Relaxed crystal structures

V2CoNi (I4/mmm), relaxed in OFR2:
{"group": "I4/mmm", "cell": {"a": 3.567, "c": 7.153}, "sites": [["Ni", "2a", 0, 0, 0], ["Co", "2b", 0, 0, 0.5], ["V", "4d", 0, 0.5, 0.25]]}

NiIr2Zn (I4/mmm), relaxed in r2SCAN:
{"group": "I4/mmm", "cell": {"a": 3.827, "c": 7.205}, "sites": [["Ni", "2a", 0, 0, 0], ["Zn", "2b", 0, 0, 0.5], ["Ir", "4d", 0, 0.5, 0.25]]}

Tc3Ni (I4/mmm), relaxed in r2SCAN:
{"group": "I4/mmm", "cell": {"a": 3.779, "c": 7.446}, "sites": [["Ni", "2a", 0, 0, 0], ["Tc", "2b", 0, 0, 0.5], ["Tc", "4d", 0, 0.5, 0.25]]}
